Relaxed point defects in Te5Sr6As2Mg2 (R-3m)

Each is one defect in a periodic cell, named by the atoms that it adds and removes. Nearby atoms may have rearranged, and its site needn't be the most stable one. Unless it was free, the lattice is the bulk crystal's, which may come from another functional.

Mg in place of one As atom (As13Mg15Sr42Te35, charge +5), relaxed in r2SCAN+rVV10:
105
Lattice="-9.1901 -7.9588 0 2.2975 -11.9383 0 -4.595 -2.6529 26.8802" pbc="T T T"
Sr -2.331 -14.634 1.837
Sr -6.91 -14.546 1.838
Sr -4.546 -10.621 1.838
Sr -0.025 -10.615 1.824
Sr -6.881 -6.614 1.826
Sr 0.016 -2.676 1.826
Sr -2.296 -6.633 1.906
Te -6.931 -17.181 3.836
Te -0.04 -13.339 3.833
Te -6.815 -9.285 3.84
Te -4.593 -13.265 3.866
Te -2.252 -9.315 3.936
Te -4.646 -5.331 3.941
Te 0.005 -5.252 3.938
Sr -9.192 -7.96 5.341
Sr -4.675 -15.894 5.735
Sr -2.282 -12.019 5.735
Sr -6.827 -11.886 5.735
Sr -4.54 -7.992 5.781
Sr 0.004 -7.894 5.78
Sr -2.355 -4.014 5.779
Te -2.411 -14.695 7.79
Te -6.92 -14.444 7.793
Te -4.447 -10.656 7.794
Te -2.294 -6.632 7.858
Te 0.077 -10.65 7.994
Te -9.19 -10.527 7.988
Te -6.963 -6.679 7.989
Mg -9.187 -7.959 8.491
Sr -6.881 -16.779 9.848
Sr -0.41 -13.491 9.843
Sr -9.23 -13.29 9.828
Sr -4.594 -13.263 9.815
Sr -6.491 -9.524 9.845
Sr -2.296 -9.233 9.831
Sr -4.55 -5.331 9.829
As -9.187 -15.863 11.774
As -4.578 -15.878 11.769
As -6.869 -11.972 11.767
As -2.343 -11.951 11.772
As -4.54 -7.979 11.771
As -2.342 -4.007 11.77
Mg -2.293 -6.63 12.614
Mg -6.878 -14.554 12.655
Mg -2.34 -14.601 12.654
Mg -9.197 -11.176 12.691
Mg -4.57 -10.643 12.653
Mg -0.49 -10.323 12.693
Mg -6.396 -6.355 12.692
Mg -9.154 -15.837 14.548
Mg -4.531 -8.031 14.544
Mg -2.383 -3.997 14.546
Mg -4.643 -15.861 14.555
Mg -2.321 -12.017 14.555
Mg -6.813 -11.927 14.555
Mg -9.187 -7.963 14.79
As -9.167 -18.578 15.172
As -9.197 -10.595 15.173
As -6.906 -6.652 15.171
As -2.296 -6.634 15.236
As -6.892 -14.554 15.263
As -2.329 -14.615 15.263
As -4.56 -10.631 15.261
Sr -6.89 -17.18 17.231
Sr -9.198 -13.258 17.206
Sr -4.593 -13.267 17.24
Sr -11.541 -9.322 17.23
Sr -6.832 -9.32 17.229
Sr -2.283 -9.284 17.207
Sr -4.596 -5.321 17.208
Te -9.187 -7.962 18.968
Te -9.195 -15.912 19.057
Te -4.581 -15.925 19.062
Te -11.49 -11.948 19.056
Te -6.901 -11.948 19.063
Te -2.296 -11.929 19.062
Te -4.579 -7.967 19.055
Sr -9.178 -18.575 21.038
Sr -9.192 -10.602 21.038
Sr -6.892 -6.642 21.037
Sr -11.486 -14.593 21.058
Sr -6.891 -14.596 21.054
Sr -2.295 -14.592 21.058
Sr -4.597 -10.617 21.056
Te -11.485 -17.251 22.942
Te -6.887 -17.254 22.94
Te -9.188 -13.256 22.943
Te -4.599 -13.273 22.949
Te -11.484 -9.279 22.943
Te -6.895 -9.286 22.94
Te -4.592 -5.31 22.946
Sr -11.499 -19.902 24.882
Sr -9.189 -15.919 24.864
Sr -4.586 -15.936 24.882
Sr -11.48 -11.924 24.882
Sr -6.892 -11.937 24.882
Sr -9.188 -7.962 24.885
Sr -4.595 -7.962 24.881
Te -9.215 -18.561 26.835
Te -11.467 -14.574 26.83
Te -6.886 -14.619 26.829
Te -9.168 -10.607 26.862
Te -4.609 -10.602 26.858
Te -6.895 -6.654 26.863
Te -4.596 -2.656 26.858

Mg in place of one As atom (As13Mg15Sr42Te35, charge -1, atomic moments summing to 0.5 μB), relaxed in r2SCAN+rVV10:
105
Lattice="-9.1901 -7.9588 0 2.2975 -11.9383 0 -4.595 -2.6529 26.8802" pbc="T T T"
Sr -6.895 -14.598 1.961
Sr -2.298 -14.595 1.962
Sr -4.598 -10.615 1.962
Sr -0.005 -10.618 1.961
Sr -6.893 -6.632 1.959
Sr -2.301 -6.635 1.956
Sr 0.002 -2.655 1.956
Te -6.903 -17.254 3.916
Te -4.6 -13.271 3.91
Te 0.008 -13.282 3.911
Te -6.894 -9.279 3.913
Te -2.307 -9.287 3.91
Te -4.595 -5.305 3.916
Te -0.004 -5.308 3.906
Sr -4.613 -15.933 5.895
Sr -2.285 -11.957 5.879
Sr -6.897 -11.923 5.889
Sr -9.193 -7.964 5.913
Sr -4.595 -7.957 5.908
Sr -0.013 -7.958 5.893
Sr -2.294 -3.988 5.908
Te -6.906 -14.555 7.822
Te -2.326 -14.619 7.83
Te -9.193 -10.613 7.828
Te -4.553 -10.638 7.828
Te -0.018 -10.606 7.795
Te -6.896 -6.641 7.843
Te -2.298 -6.636 7.856
Sr -6.931 -17.156 9.797
Sr -4.594 -13.284 9.846
Sr -0.086 -13.277 9.806
Sr -9.201 -13.233 9.841
Sr -6.799 -9.361 9.811
Sr -2.257 -9.291 9.85
Sr -4.602 -5.324 9.841
Mg -9.208 -7.957 11.53
As -4.574 -15.917 11.716
As -9.215 -15.814 11.719
As -6.851 -12.016 11.714
As -2.368 -11.937 11.714
As -4.526 -7.98 11.714
As -2.337 -3.984 11.717
Mg -9.236 -18.502 12.432
Mg -6.88 -14.605 12.499
Mg -2.312 -14.577 12.5
Mg -9.134 -10.694 12.479
Mg -4.606 -10.638 12.503
Mg -6.771 -6.633 12.497
Mg -2.291 -6.6 12.493
Mg -9.193 -15.907 14.373
Mg -4.59 -15.925 14.382
Mg -6.882 -11.956 14.384
Mg -2.285 -11.928 14.373
Mg -9.19 -7.968 14.39
Mg -4.566 -7.977 14.382
Mg -2.295 -3.971 14.377
As -9.204 -18.554 15.195
As -6.886 -14.6 15.187
As -2.296 -14.585 15.183
As -9.187 -10.639 15.201
As -4.596 -10.616 15.186
As -6.871 -6.631 15.195
As -2.298 -6.627 15.187
Sr -6.897 -17.246 17.03
Sr -9.192 -13.267 17.04
Sr -4.588 -13.264 17.037
Sr -11.487 -9.28 17.033
Sr -6.892 -9.287 17.031
Sr -2.292 -9.285 17.039
Sr -4.588 -5.305 17.038
Te -9.188 -15.915 19.026
Te -4.593 -15.913 19.018
Te -11.486 -11.934 19.025
Te -6.887 -11.939 19.019
Te -2.296 -11.939 19.024
Te -9.186 -7.958 19.013
Te -4.591 -7.96 19.019
Sr -9.186 -18.572 20.961
Sr -11.488 -14.59 20.963
Sr -6.89 -14.59 20.963
Sr -2.296 -14.592 20.963
Sr -9.187 -10.612 20.96
Sr -4.592 -10.61 20.961
Sr -6.89 -6.631 20.958
Te -11.485 -17.247 22.942
Te -6.891 -17.246 22.942
Te -9.19 -13.266 22.943
Te -4.594 -13.263 22.942
Te -11.485 -9.286 22.941
Te -6.892 -9.285 22.939
Te -4.594 -5.307 22.944
Sr -11.486 -19.901 24.904
Sr -9.19 -15.92 24.904
Sr -4.594 -15.918 24.905
Sr -11.487 -11.938 24.905
Sr -6.893 -11.939 24.904
Sr -9.187 -7.961 24.905
Sr -4.596 -7.96 24.904
Te -9.19 -18.572 26.869
Te -11.487 -14.594 26.869
Te -6.895 -14.594 26.869
Te -9.19 -10.617 26.867
Te -4.594 -10.614 26.866
Te -6.892 -6.631 26.868
Te -4.595 -2.653 26.871

Mg in place of one As atom (As13Mg15Sr42Te35, charge +4, atomic moments summing to 0.2 μB), relaxed in r2SCAN+rVV10:
105
Lattice="-9.1901 -7.9588 0 2.2975 -11.9383 0 -4.595 -2.6529 26.8802" pbc="T T T"
Sr -6.904 -14.564 1.873
Sr -2.318 -14.62 1.872
Sr -4.562 -10.618 1.872
Sr -0.017 -10.621 1.861
Sr -6.887 -6.619 1.859
Sr -2.297 -6.634 1.918
Sr 0.012 -2.666 1.861
Te -6.927 -17.217 3.87
Te -4.594 -13.265 3.89
Te -0.012 -13.318 3.871
Te -6.842 -9.273 3.868
Te -2.268 -9.307 3.938
Te -4.63 -5.324 3.942
Te 0.006 -5.269 3.941
Sr -9.191 -7.962 5.535
Sr -4.669 -15.911 5.763
Sr -2.27 -12.008 5.764
Sr -6.845 -11.882 5.766
Sr -4.558 -7.98 5.808
Sr 0.001 -7.919 5.807
Sr -2.334 -4.003 5.808
Te -2.409 -14.693 7.796
Te -6.919 -14.452 7.798
Te -4.453 -10.657 7.8
Te -2.294 -6.634 7.863
Te 0.096 -10.666 7.963
Te -9.19 -10.507 7.965
Te -6.984 -6.69 7.965
Mg -9.189 -7.962 8.885
Sr -0.387 -13.482 9.847
Sr -9.227 -13.263 9.812
Sr -4.596 -13.265 9.809
Sr -2.273 -9.251 9.816
Sr -4.574 -5.342 9.813
Sr -6.885 -16.806 9.853
Sr -6.512 -9.506 9.852
As -9.188 -15.863 11.76
As -4.583 -15.88 11.761
As -6.869 -11.968 11.758
As -2.34 -11.955 11.761
As -4.54 -7.975 11.757
As -2.339 -4.008 11.755
Mg -9.561 -18.351 12.619
Mg -6.886 -14.555 12.631
Mg -2.335 -14.608 12.63
Mg -9.197 -11.038 12.616
Mg -4.566 -10.636 12.63
Mg -2.291 -6.629 12.588
Mg -6.516 -6.424 12.62
Mg -9.162 -15.854 14.505
Mg -4.632 -15.873 14.514
Mg -2.315 -12.002 14.513
Mg -6.828 -11.929 14.512
Mg -4.541 -8.012 14.502
Mg -2.362 -3.995 14.503
Mg -9.186 -7.962 14.694
As -9.163 -18.58 15.147
As -9.195 -10.589 15.148
As -6.911 -6.652 15.148
As -6.892 -14.562 15.246
As -2.32 -14.611 15.246
As -4.566 -10.625 15.244
As -2.295 -6.634 15.22
Sr -6.891 -17.196 17.198
Sr -9.196 -13.264 17.178
Sr -4.592 -13.266 17.205
Sr -11.527 -9.314 17.198
Sr -6.847 -9.311 17.196
Sr -2.289 -9.282 17.181
Sr -4.591 -5.315 17.179
Te -9.192 -15.916 19.042
Te -4.585 -15.924 19.046
Te -11.488 -11.947 19.042
Te -6.901 -11.945 19.046
Te -2.294 -11.932 19.046
Te -9.186 -7.96 18.984
Te -4.586 -7.962 19.043
Sr -9.181 -18.573 21.031
Sr -11.484 -14.594 21.043
Sr -6.892 -14.595 21.041
Sr -2.294 -14.591 21.044
Sr -9.192 -10.606 21.031
Sr -4.595 -10.616 21.04
Sr -6.892 -6.637 21.03
Te -6.887 -17.251 22.945
Te -11.487 -17.248 22.946
Te -9.189 -13.26 22.945
Te -4.599 -13.27 22.949
Te -11.483 -9.28 22.947
Te -6.893 -9.285 22.945
Te -4.592 -5.308 22.949
Sr -11.495 -19.901 24.895
Sr -9.188 -15.919 24.885
Sr -4.59 -15.929 24.897
Sr -11.481 -11.929 24.896
Sr -6.893 -11.94 24.897
Sr -9.189 -7.961 24.9
Sr -4.594 -7.96 24.897
Te -9.208 -18.565 26.853
Te -11.473 -14.581 26.851
Te -6.891 -14.61 26.853
Te -9.174 -10.61 26.871
Te -4.603 -10.607 26.869
Te -6.892 -6.649 26.871
Te -4.595 -2.655 26.863

Mg in place of one As atom (As13Mg15Sr42Te35, charge -2, atomic moments summing to 0.2 μB), relaxed in r2SCAN+rVV10:
105
Lattice="-9.1901 -7.9588 0 2.2975 -11.9383 0 -4.595 -2.6529 26.8802" pbc="T T T"
Sr -6.896 -14.598 1.974
Sr -2.3 -14.596 1.974
Sr -4.599 -10.617 1.976
Sr -0.008 -10.615 1.975
Sr -6.892 -6.633 1.975
Sr -2.3 -6.636 1.969
Sr 0.001 -2.661 1.973
Te -6.904 -17.255 3.912
Te -4.598 -13.273 3.911
Te 0.002 -13.279 3.908
Te -6.896 -9.282 3.909
Te -2.309 -9.287 3.911
Te -4.593 -5.307 3.908
Te -0.005 -5.316 3.902
Sr -4.615 -15.939 5.915
Sr -2.288 -11.953 5.909
Sr -6.899 -11.928 5.912
Sr -9.196 -7.968 5.936
Sr -4.6 -7.957 5.928
Sr -0.013 -7.962 5.92
Sr -2.296 -3.991 5.922
Te -6.907 -14.565 7.83
Te -2.326 -14.624 7.83
Te -9.196 -10.631 7.799
Te -4.564 -10.627 7.83
Te -0.016 -10.609 7.801
Te -6.893 -6.642 7.817
Te -2.303 -6.634 7.862
Sr -6.894 -17.183 9.841
Sr -0.073 -13.302 9.837
Sr -4.599 -13.275 9.865
Sr -9.202 -13.222 9.858
Sr -6.832 -9.339 9.857
Sr -2.257 -9.299 9.863
Sr -4.632 -5.343 9.867
Mg -9.198 -7.975 11.506
As -4.555 -15.868 11.72
As -9.199 -15.815 11.722
As -6.855 -12.014 11.719
As -2.364 -11.921 11.715
As -4.504 -8.004 11.718
As -2.39 -4.039 11.722
Mg -9.223 -18.527 12.416
Mg -9.202 -10.669 12.415
Mg -6.833 -6.641 12.439
Mg -6.866 -14.596 12.493
Mg -2.316 -14.567 12.496
Mg -4.603 -10.638 12.496
Mg -2.3 -6.632 12.49
Mg -9.161 -7.945 14.344
Mg -9.184 -15.911 14.365
Mg -4.577 -15.929 14.369
Mg -6.9 -11.943 14.365
Mg -2.277 -11.918 14.363
Mg -4.576 -7.964 14.367
Mg -2.298 -3.978 14.362
As -9.192 -18.55 15.199
As -6.882 -14.597 15.189
As -2.289 -14.578 15.189
As -9.187 -10.628 15.185
As -4.598 -10.613 15.189
As -6.865 -6.62 15.214
As -2.295 -6.631 15.194
Sr -6.886 -17.249 17.013
Sr -9.189 -13.261 17.014
Sr -4.588 -13.26 17.016
Sr -11.469 -9.275 17.004
Sr -6.895 -9.277 17.011
Sr -2.289 -9.282 17.016
Sr -4.584 -5.302 17.019
Te -9.183 -15.911 19.031
Te -4.589 -15.908 19.028
Te -11.481 -11.931 19.032
Te -6.886 -11.937 19.024
Te -2.29 -11.939 19.025
Te -9.185 -7.955 19.028
Te -4.584 -7.961 19.029
Sr -6.886 -6.628 20.949
Sr -9.186 -18.568 20.951
Sr -11.484 -14.588 20.955
Sr -6.886 -14.589 20.955
Sr -2.293 -14.589 20.956
Sr -9.184 -10.61 20.952
Sr -4.589 -10.611 20.951
Te -11.483 -17.245 22.945
Te -6.89 -17.245 22.945
Te -9.185 -13.265 22.946
Te -4.594 -13.261 22.946
Te -11.48 -9.283 22.946
Te -6.892 -9.284 22.943
Te -4.593 -5.306 22.947
Sr -11.486 -19.899 24.903
Sr -9.189 -15.92 24.906
Sr -4.595 -15.917 24.904
Sr -11.485 -11.94 24.904
Sr -6.892 -11.938 24.904
Sr -9.186 -7.958 24.906
Sr -4.594 -7.96 24.905
Te -9.192 -18.575 26.869
Te -11.488 -14.595 26.868
Te -6.895 -14.593 26.87
Te -9.19 -10.616 26.865
Te -4.595 -10.616 26.864
Te -6.891 -6.63 26.868
Te -4.595 -2.655 26.873

One interstitial Mg atom (As32Mg33Sr96Te80, charge +2), relaxed in r2SCAN+rVV10:
241
Lattice="-18.3802 0 0 -9.1901 -15.9177 0 -9.1901 5.3059 26.8802" pbc="T T T"
Te -20.674 -11.937 0.005
Te -16.079 -11.936 -0.002
Te -11.488 -11.936 0
Te -6.893 -11.938 0.005
Te -18.375 -7.96 -0.001
Te -13.784 -7.959 -0.001
Te -9.194 -7.959 -0.001
Te -4.594 -7.959 -0.001
Te -16.08 -3.984 -0.002
Te -11.489 -3.984 -0.001
Te -13.785 -0.003 0.005
Te -9.189 -0.001 -0.001
Te 0.002 -0.001 -0.001
Sr -25.272 -14.593 1.963
Sr -20.675 -14.593 1.963
Sr -16.08 -14.59 1.957
Sr -11.486 -14.59 1.957
Sr -22.973 -10.612 1.963
Sr -18.375 -10.612 1.963
Sr -13.783 -10.61 1.962
Sr -9.19 -10.611 1.964
Sr -20.674 -6.634 1.957
Sr -16.078 -6.635 1.963
Sr -11.489 -6.636 1.963
Sr -6.893 -6.635 1.958
Sr -18.376 -2.656 1.958
Sr -13.784 -2.657 1.963
Sr -9.19 -2.656 1.956
Sr -4.593 -2.654 1.95
Te -27.567 -13.267 3.935
Te -22.973 -13.266 3.939
Te -18.376 -13.267 3.934
Te -13.782 -13.264 3.93
Te -25.269 -9.287 3.935
Te -20.673 -9.287 3.935
Te -16.078 -9.288 3.936
Te -11.483 -9.289 3.937
Te -22.972 -5.306 3.924
Te -18.374 -5.311 3.931
Te -13.781 -5.308 3.937
Te -9.19 -5.308 3.93
Te -20.677 -1.329 3.923
Te -16.079 -1.329 3.935
Te -11.484 -1.33 3.934
Te -6.89 -1.329 3.925
Sr -25.274 -11.937 5.881
Sr -20.673 -11.939 5.88
Sr -16.081 -11.94 5.884
Sr -11.488 -11.94 5.884
Sr -22.974 -7.951 5.875
Sr -18.377 -7.96 5.884
Sr -13.783 -7.96 5.887
Sr -9.188 -7.958 5.884
Sr -20.675 -3.982 5.87
Sr -16.081 -3.982 5.884
Sr -11.485 -3.981 5.885
Sr -6.893 -3.982 5.871
Sr -18.386 -0.007 5.875
Sr -13.783 -0.005 5.881
Sr -9.182 -0.005 5.875
Sr -4.594 0 5.871
Te -22.976 -2.654 7.847
Te -27.563 -10.616 7.88
Te -22.973 -10.596 7.869
Te -18.387 -10.617 7.881
Te -13.786 -10.615 7.866
Te -25.269 -6.626 7.864
Te -20.678 -6.627 7.863
Te -16.084 -6.632 7.867
Te -11.485 -6.632 7.866
Te -18.386 -2.657 7.864
Te -9.183 -2.654 7.864
Te -13.783 -2.645 7.881
Te -20.681 1.319 7.864
Te -16.095 1.317 7.87
Te -11.474 1.318 7.869
Te -6.889 1.319 7.863
Sr -22.974 -13.265 9.737
Sr -27.598 -13.272 9.798
Sr -18.352 -13.273 9.798
Sr -13.785 -13.266 9.811
Sr -25.279 -9.258 9.798
Sr -20.668 -9.258 9.798
Sr -16.076 -9.282 9.813
Sr -11.494 -9.282 9.812
Sr -22.974 -5.284 9.808
Sr -18.379 -5.307 9.812
Sr -13.784 -5.313 9.813
Sr -9.188 -5.306 9.811
Sr -20.696 -1.339 9.808
Sr -16.102 -1.347 9.799
Sr -11.466 -1.347 9.797
Sr -6.872 -1.338 9.809
As -29.86 -11.938 11.711
As -16.089 -11.939 11.711
As -27.566 -7.965 11.711
As -18.383 -7.966 11.712
As -13.784 -7.959 11.708
As -22.974 -7.906 11.697
As -25.272 -3.98 11.714
As -20.675 -3.98 11.714
As -16.077 -3.973 11.711
As -11.49 -3.973 11.712
As -22.974 0.001 11.715
As -18.426 -0.027 11.697
As -9.142 -0.028 11.698
As -25.177 -11.994 11.779
As -20.771 -11.993 11.778
As -13.783 0.112 11.781
Mg -22.977 -10.438 12.437
Mg -16.236 1.238 12.436
Mg -11.332 1.242 12.437
Mg -27.611 -10.588 12.505
Mg -18.339 -10.59 12.506
Mg -13.785 -10.601 12.494
Mg -25.289 -6.616 12.495
Mg -20.66 -6.615 12.495
Mg -16.072 -6.639 12.493
Mg -11.498 -6.639 12.494
Mg -22.974 -2.653 12.502
Mg -18.385 -2.677 12.495
Mg -13.784 -2.701 12.506
Mg -9.183 -2.678 12.496
Mg -20.701 1.333 12.495
Mg -6.868 1.332 12.496
Mg -13.787 2.644 13.441
Mg -29.891 -11.945 14.384
Mg -25.425 -11.852 14.442
Mg -16.058 -11.946 14.384
Mg -20.528 -11.849 14.441
Mg -13.785 -7.96 14.378
Mg -27.576 -7.936 14.384
Mg -22.975 -7.914 14.373
Mg -18.374 -7.937 14.384
Mg -25.261 -3.975 14.386
Mg -20.687 -3.975 14.386
Mg -16.099 -3.999 14.384
Mg -11.469 -3.999 14.385
Mg -13.778 -0.179 14.444
Mg -22.974 -0.013 14.386
Mg -18.42 -0.024 14.373
Mg -9.148 -0.025 14.374
As -22.976 -10.723 15.1
As -15.985 1.381 15.099
As -11.583 1.38 15.1
As -27.616 -10.585 15.182
As -18.334 -10.587 15.182
As -13.785 -10.614 15.165
As -25.269 -6.64 15.168
As -20.682 -6.64 15.168
As -16.084 -6.633 15.165
As -11.487 -6.634 15.166
As -22.974 -2.654 15.171
As -13.784 -2.709 15.183
As -18.375 -2.647 15.168
As -9.193 -2.648 15.169
As -20.669 1.326 15.168
As -6.9 1.324 15.169
Sr -29.887 -9.276 17.07
Sr -25.293 -9.265 17.082
Sr -20.657 -9.266 17.081
Sr -16.064 -9.275 17.071
Sr -27.57 -5.308 17.068
Sr -22.975 -5.3 17.067
Sr -18.38 -5.307 17.067
Sr -13.785 -5.33 17.071
Sr -16.09 -1.356 17.081
Sr -11.479 -1.357 17.082
Sr -25.265 -1.332 17.067
Sr -20.683 -1.33 17.066
Sr -22.974 2.653 17.068
Sr -18.407 2.661 17.08
Sr -13.785 2.652 17.142
Sr -9.162 2.659 17.082
Te -29.871 -11.932 19.015
Te -25.285 -11.931 19.009
Te -20.663 -11.931 19.009
Te -16.079 -11.934 19.015
Te -27.576 -7.961 19.015
Te -22.977 -7.969 18.999
Te -18.372 -7.957 19.015
Te -13.784 -7.961 19.031
Te -25.275 -3.983 19.013
Te -20.675 -3.981 19.012
Te -16.081 -3.986 19.015
Te -11.49 -3.989 19.016
Te -22.974 0.002 19.013
Te -18.37 0.005 18.996
Te -13.785 -0.017 19.01
Te -9.195 0.003 18.999
Sr -32.165 -10.614 21.008
Sr -27.578 -10.609 21.004
Sr -22.974 -10.609 20.998
Sr -18.373 -10.606 21.004
Sr -29.867 -6.633 21.008
Sr -25.274 -6.632 20.995
Sr -20.677 -6.632 20.995
Sr -16.083 -6.632 21.008
Sr -27.569 -2.655 20.995
Sr -22.976 -2.653 20.992
Sr -18.381 -2.653 20.994
Sr -13.785 -2.662 21.004
Sr -25.27 1.326 20.995
Sr -20.677 1.327 20.994
Sr -16.085 1.325 20.999
Sr -11.484 1.324 20.998
Te -25.273 -9.285 22.944
Te -20.678 -9.285 22.944
Te -27.569 -5.306 22.948
Te -22.977 -5.306 22.941
Te -18.384 -5.303 22.947
Te -25.274 -1.326 22.941
Te -20.678 -1.326 22.941
Te -16.085 -1.326 22.944
Te -11.487 -1.327 22.943
Te -22.975 2.65 22.948
Te -18.382 2.653 22.944
Te -13.784 2.652 22.939
Te -9.189 2.653 22.942
Te -29.869 -9.284 22.955
Te -16.082 -9.285 22.955
Te -13.787 -5.307 22.955
Sr -32.165 -7.959 24.928
Sr -27.568 -7.958 24.922
Sr -22.974 -7.957 24.915
Sr -18.382 -7.957 24.921
Sr -29.866 -3.978 24.921
Sr -25.27 -3.978 24.915
Sr -20.681 -3.978 24.916
Sr -16.085 -3.979 24.921
Sr -27.568 -0.002 24.915
Sr -22.975 -0.004 24.916
Sr -18.383 -0.001 24.915
Sr -13.784 -0.002 24.915
Sr -25.271 3.976 24.921
Sr -20.678 3.977 24.921
Sr -16.082 3.978 24.915
Sr -11.486 3.98 24.915
Te -22.973 -10.61 26.874
Te -16.083 1.323 26.874
Te -11.485 1.324 26.873
